Relaxed structures: Fm-3m Ca(111) on Pm-3m MgAu(111)

4 cells of Ca(111) on 3 of MgAu(111), with [1-10] along [1-21]; the film is strained by +1.4% and +1.4% in the plane and −0.4% along its normal. The learned potential PET-MAD placed the film on the substrate, for up to three pairs of terminations. DFT then relaxed up to 6 Å on each side of the interface, with the rest of the substrate held and the rest of the film rigid, and the same atoms of each slab alone.

The interface (Au21Ca16Mg21), relaxed in r2SCAN+rVV10:
58
Lattice="0 7.969 0 -6.9013 -3.9845 0 0 0 38.4" pbc="T T F"
Mg -2.301 -1.329 7.543
Mg -4.601 2.656 7.543
Mg -0.001 2.656 7.543
Au -6.899 1.327 8.406
Au -2.298 1.327 8.406
Au -4.599 5.312 8.406
Mg -4.601 0 9.294
Mg -0.001 0 9.294
Mg -2.301 3.984 9.294
Au -2.302 -1.33 10.335
Au -4.602 2.655 10.335
Au -0.002 2.655 10.335
Mg -6.9 1.327 11.216
Mg -2.299 1.327 11.216
Mg -4.6 5.312 11.216
Au -4.602 -0.001 12.148
Au -0.001 -0.001 12.148
Au -2.302 3.983 12.148
Mg -2.3 -1.328 13.109
Mg -4.601 2.656 13.109
Mg 0 2.656 13.109
Au -4.601 -2.656 14.048
Au -2.3 1.328 14.048
Au 0 5.313 14.048
Mg -4.604 0.021 15.043
Mg -0.018 -0.006 15.044
Mg -2.326 3.999 15.048
Au -0.011 2.667 15.81
Au -2.321 -1.31 15.943
Au -4.627 2.666 15.95
Mg -4.623 -2.643 16.904
Mg -2.332 1.345 16.892
Mg -0.035 5.333 16.892
Au -4.603 0.047 17.955
Au -0.047 -0.024 17.96
Au -2.398 4.041 17.974
Mg -0.049 2.684 18.481
Mg -2.349 -1.301 18.773
Mg -4.647 2.681 18.777
Au -2.086 1.501 19.737
Au -0.026 5.039 19.733
Au -4.928 -2.48 19.752
Ca -4.154 0.305 21.208
Ca -2.85 4.312 21.2
Ca -0.062 7.424 21.209
Ca -0.064 2.691 21.726
Ca -2.352 -1.313 24.554
Ca -5.692 -3.267 24.708
Ca -5.896 0.755 24.712
Ca -2.382 2.544 24.708
Ca -4.663 -1.326 27.82
Ca -1.212 0.666 27.82
Ca -4.663 2.658 27.82
Ca -1.212 4.651 27.82
Ca -3.511 0.669 30.945
Ca -0.06 2.661 30.945
Ca -3.511 4.653 30.945
Ca -0.06 6.645 30.945

The strained slab of Fm-3m Ca(111) alone (Ca16), relaxed in r2SCAN+rVV10:
16
Lattice="0 7.969 0 -6.9013 -3.9845 0 0 0 23.04" pbc="T T F"
Ca -3.5 0.672 6.817
Ca -0.051 2.663 6.821
Ca -3.501 4.658 6.82
Ca -0.049 6.649 6.815
Ca -5.796 -3.311 9.92
Ca -2.344 -1.318 9.921
Ca -5.796 0.673 9.92
Ca -2.345 2.666 9.922
Ca -4.645 -1.323 13.101
Ca -1.194 0.669 13.101
Ca -4.645 2.661 13.101
Ca -1.194 4.653 13.101
Ca -3.493 0.671 16.225
Ca -0.043 2.663 16.225
Ca -3.493 4.656 16.225
Ca -0.043 6.648 16.225

The interface (Au21Ca16Mg21), relaxed in r2SCAN+rVV10:
58
Lattice="0 7.969 0 -6.9013 -3.9845 0 0 0 38.4" pbc="T T F"
Au -6.9 1.326 7.436
Au -2.299 1.326 7.436
Au -4.6 5.311 7.436
Mg -4.6 -0.001 8.053
Mg -6.9 3.984 8.053
Mg -2.299 3.984 8.053
Au -2.3 -1.328 8.909
Au -4.6 2.657 8.909
Au 0.001 2.657 8.909
Mg -4.601 -2.656 10.041
Mg -2.3 1.328 10.041
Mg 0 5.313 10.041
Au -4.601 -0.001 10.917
Au 0 -0.001 10.917
Au -2.3 3.984 10.917
Mg -6.9 -1.328 11.815
Mg -2.3 -1.328 11.815
Mg -4.6 2.656 11.815
Au -4.601 -2.656 12.789
Au -2.3 1.328 12.789
Au 0 5.313 12.789
Mg -4.601 0 13.728
Mg 0 0 13.728
Mg -2.3 3.984 13.728
Au -6.894 -1.358 14.765
Au -2.307 -1.322 14.788
Au -4.57 2.668 14.766
Mg -6.898 1.33 15.549
Mg -4.597 -2.647 15.711
Mg -2.303 1.327 15.707
Au -4.662 0.042 16.493
Au -2.259 4.019 16.494
Au -0.008 7.925 16.493
Mg -2.459 -1.227 17.673
Mg -0.019 2.515 17.66
Mg -4.479 2.752 17.662
Au -0.016 5.332 18.284
Mg -4.791 0.115 19.197
Mg -2.16 4.114 19.198
Mg -0.028 7.801 19.197
Au -4.617 -2.63 19.378
Au -2.323 1.347 19.386
Ca -3.072 -0.868 21.488
Ca -0.034 1.808 21.499
Ca -3.869 3.137 21.503
Ca -0.018 5.342 21.515
Ca -5.681 -0.614 24.704
Ca -2.334 1.315 24.715
Ca -5.886 3.364 24.712
Ca -2.325 5.187 24.703
Ca -4.65 1.287 27.844
Ca -1.199 3.279 27.844
Ca -4.65 5.271 27.844
Ca -1.199 7.263 27.844
Ca -3.498 -0.703 30.969
Ca -0.047 1.289 30.969
Ca -3.498 3.281 30.969
Ca -0.047 5.273 30.969
